Relaxed structures: Fm-3m Ag(111) on P2/c ScNbO4(010)

10 cells of Ag(111) on 3 of ScNbO4(010), with [1-21] along [001]; the film is strained by +2.2% and −0.4% in the plane and −0.5% along its normal. The learned potential PET-MAD placed the film on the substrate, for up to three pairs of terminations. DFT then relaxed up to 6 Å on each side of the interface, with the rest of the substrate held and the rest of the film rigid, and the same atoms of each slab alone.

The interface (Ag50Nb24O96Sc24), relaxed in r2SCAN+rVV10:
194
Lattice="0.1017 5.0879 0 -14.453 0 0 0 0 46.08" pbc="T T F"
O -10.839 2.811 6.521
O -6.021 2.811 6.521
O -1.204 2.811 6.521
O -13.109 4.837 6.52
O -8.291 4.837 6.52
O -3.474 4.837 6.52
Sc -9.616 1.281 7.173
Sc -4.798 1.281 7.173
Sc 0.02 1.281 7.173
Nb -11.976 3.823 7.581
Nb -7.158 3.823 7.581
Nb -2.34 3.823 7.581
O -10.957 0.254 8.156
O -6.14 0.254 8.156
O -1.322 0.254 8.156
O -13.091 2.305 8.16
O -8.273 2.305 8.16
O -3.456 2.305 8.16
O -10.911 2.808 9.293
O -6.093 2.808 9.293
O -1.276 2.808 9.293
O -13.03 4.832 9.293
O -8.213 4.832 9.293
O -3.395 4.832 9.293
Nb -12.017 1.275 9.8
Nb -7.199 1.275 9.8
Nb -2.382 1.275 9.8
Sc -14.375 3.816 10.488
Sc -9.557 3.816 10.488
Sc -4.74 3.816 10.488
O -10.77 0.456 10.929
O -5.952 0.456 10.929
O -1.135 0.456 10.929
O -13.271 2.088 10.929
O -8.453 2.088 10.929
O -3.635 2.088 10.929
O -10.714 3.017 12.182
O -5.896 3.017 12.182
O -1.079 3.017 12.182
O -13.222 4.614 12.182
O -8.404 4.614 12.182
O -3.586 4.614 12.182
Sc -9.61 1.272 12.576
Sc -4.792 1.272 12.576
Sc 0.025 1.272 12.576
Nb -11.968 3.816 13.332
Nb -7.15 3.816 13.332
Nb -2.333 3.816 13.332
O -10.983 0.313 13.779
O -6.166 0.313 13.779
O -1.348 0.313 13.779
O -13.054 2.231 13.779
O -8.237 2.231 13.779
O -3.419 2.231 13.779
O -10.932 2.857 14.971
O -6.115 2.857 14.971
O -1.297 2.857 14.971
O -13.003 4.775 14.971
O -8.186 4.775 14.971
O -3.368 4.775 14.971
Nb -12.019 1.272 15.418
Nb -7.201 1.272 15.418
Nb -2.383 1.272 15.418
Sc -9.559 3.816 16.174
Sc -4.741 3.816 16.174
Sc 0.076 3.816 16.174
O -10.765 0.473 16.569
O -5.947 0.473 16.569
O -1.13 0.473 16.569
O -13.273 2.071 16.569
O -8.455 2.071 16.569
O -3.637 2.071 16.569
O -10.714 3.017 17.854
O -5.896 3.017 17.854
O -1.079 3.017 17.854
O -13.222 4.614 17.854
O -8.404 4.614 17.854
O -3.586 4.614 17.854
Sc -9.61 1.272 18.249
Sc -4.792 1.272 18.249
Sc 0.025 1.272 18.249
Nb -11.968 3.816 19.005
Nb -7.15 3.816 19.005
Nb -2.333 3.816 19.005
O -10.983 0.313 19.452
O -6.166 0.313 19.452
O -1.348 0.313 19.452
O -13.054 2.231 19.452
O -8.237 2.231 19.452
O -3.419 2.231 19.452
O -10.932 2.857 20.643
O -6.115 2.857 20.643
O -1.297 2.857 20.643
O -13.003 4.775 20.643
O -8.186 4.775 20.643
O -3.368 4.775 20.643
Nb -12.019 1.272 21.09
Nb -7.201 1.272 21.09
Nb -2.383 1.272 21.09
Sc -9.559 3.816 21.847
Sc -4.741 3.816 21.847
Sc 0.076 3.816 21.847
O -10.765 0.473 22.241
O -5.947 0.473 22.241
O -1.13 0.473 22.241
O -13.273 2.071 22.241
O -8.455 2.071 22.241
O -3.637 2.071 22.241
O -10.713 3.009 23.516
O -5.892 3.017 23.519
O -1.08 3.012 23.515
O -13.226 4.618 23.519
O -8.402 4.625 23.512
O -3.588 4.619 23.518
Sc -9.609 1.272 23.926
Sc -4.79 1.274 23.918
Sc 0.024 1.272 23.92
Nb -11.97 3.81 24.656
Nb -7.145 3.829 24.655
Nb -2.333 3.814 24.658
O -10.982 0.29 25.114
O -6.169 0.32 25.108
O -1.354 0.301 25.105
O -13.053 2.235 25.11
O -3.415 2.237 25.107
O -8.236 2.261 25.108
O -10.906 2.836 26.308
O -1.262 2.844 26.31
O -6.08 2.863 26.323
O -13.034 4.778 26.319
O -8.221 4.808 26.299
O -3.41 4.784 26.321
Nb -12.023 1.266 26.792
Nb -7.202 1.289 26.782
Nb -2.388 1.271 26.778
Sc -9.563 3.825 27.376
Sc -4.745 3.825 27.438
Sc 0.076 3.811 27.413
O -10.854 0.343 27.903
O -1.227 0.333 27.883
O -6.067 0.352 27.907
O -13.178 2.19 27.906
O -8.369 2.225 27.886
O -3.528 2.212 27.899
Ag -12.966 0.014 30.346
Ag -10.065 0.026 30.292
Ag -7.16 0.011 30.283
Ag -4.282 0.02 30.349
Ag -1.379 0.006 30.279
Ag -14.336 2.583 30.315
Ag -11.447 2.597 30.329
Ag -8.565 2.584 30.278
Ag -2.789 2.589 30.271
Ag -5.659 2.598 30.353
Ag -12.886 1.716 32.627
Ag -9.996 1.715 32.605
Ag -7.117 1.706 32.602
Ag -4.209 1.717 32.63
Ag -1.337 1.705 32.586
Ag -14.293 4.259 32.627
Ag -11.39 4.27 32.637
Ag -8.501 4.26 32.59
Ag -5.621 4.269 32.646
Ag -2.713 4.257 32.613
Ag -14.328 0.858 34.94
Ag -11.437 0.858 34.94
Ag -8.546 0.858 34.94
Ag -5.656 0.858 34.94
Ag -2.765 0.858 34.94
Ag -12.832 3.402 34.94
Ag -9.941 3.402 34.94
Ag -7.05 3.402 34.94
Ag -4.16 3.402 34.94
Ag -1.269 3.402 34.94
Ag -14.269 2.535 37.264
Ag -11.379 2.535 37.264
Ag -8.488 2.535 37.264
Ag -5.597 2.535 37.264
Ag -2.707 2.535 37.264
Ag -12.773 5.079 37.264
Ag -9.882 5.079 37.264
Ag -6.992 5.079 37.264
Ag -4.101 5.079 37.264
Ag -1.21 5.079 37.264
Ag -12.822 1.671 39.604
Ag -9.931 1.671 39.604
Ag -7.041 1.671 39.604
Ag -4.15 1.671 39.604
Ag -1.26 1.671 39.604
Ag -14.216 4.215 39.604
Ag -11.326 4.215 39.604
Ag -8.435 4.215 39.604
Ag -5.545 4.215 39.604
Ag -2.654 4.215 39.604

The strained slab of Fm-3m Ag(111) alone (Ag50), relaxed in r2SCAN+rVV10:
50
Lattice="0.1017 5.0879 0 -14.453 0 0 0 0 22.4" pbc="T T F"
Ag -12.945 0.033 6.564
Ag -10.054 0.032 6.564
Ag -7.164 0.033 6.564
Ag -4.273 0.033 6.564
Ag -1.382 0.033 6.564
Ag -14.34 2.577 6.564
Ag -11.449 2.576 6.564
Ag -8.559 2.576 6.564
Ag -5.669 2.577 6.564
Ag -2.777 2.577 6.564
Ag -12.885 1.713 8.881
Ag -9.994 1.713 8.882
Ag -7.104 1.713 8.882
Ag -4.213 1.713 8.882
Ag -1.322 1.713 8.882
Ag -14.279 4.257 8.882
Ag -11.389 4.257 8.882
Ag -8.498 4.257 8.881
Ag -5.607 4.257 8.881
Ag -2.717 4.257 8.881
Ag -14.321 0.85 11.203
Ag -11.43 0.85 11.203
Ag -8.539 0.85 11.203
Ag -5.649 0.85 11.203
Ag -2.758 0.85 11.203
Ag -12.825 3.394 11.203
Ag -9.934 3.394 11.203
Ag -7.043 3.394 11.203
Ag -4.153 3.394 11.203
Ag -1.262 3.394 11.203
Ag -14.262 2.527 13.527
Ag -11.372 2.527 13.527
Ag -8.481 2.527 13.527
Ag -5.59 2.527 13.527
Ag -2.7 2.527 13.527
Ag -12.766 5.071 13.527
Ag -9.875 5.071 13.527
Ag -6.985 5.071 13.527
Ag -4.094 5.071 13.527
Ag -1.204 5.071 13.527
Ag -12.815 1.662 15.866
Ag -9.924 1.662 15.866
Ag -7.034 1.662 15.866
Ag -4.143 1.662 15.866
Ag -1.253 1.662 15.866
Ag -14.21 4.206 15.866
Ag -11.319 4.206 15.866
Ag -8.428 4.206 15.866
Ag -5.538 4.206 15.866
Ag -2.647 4.206 15.866
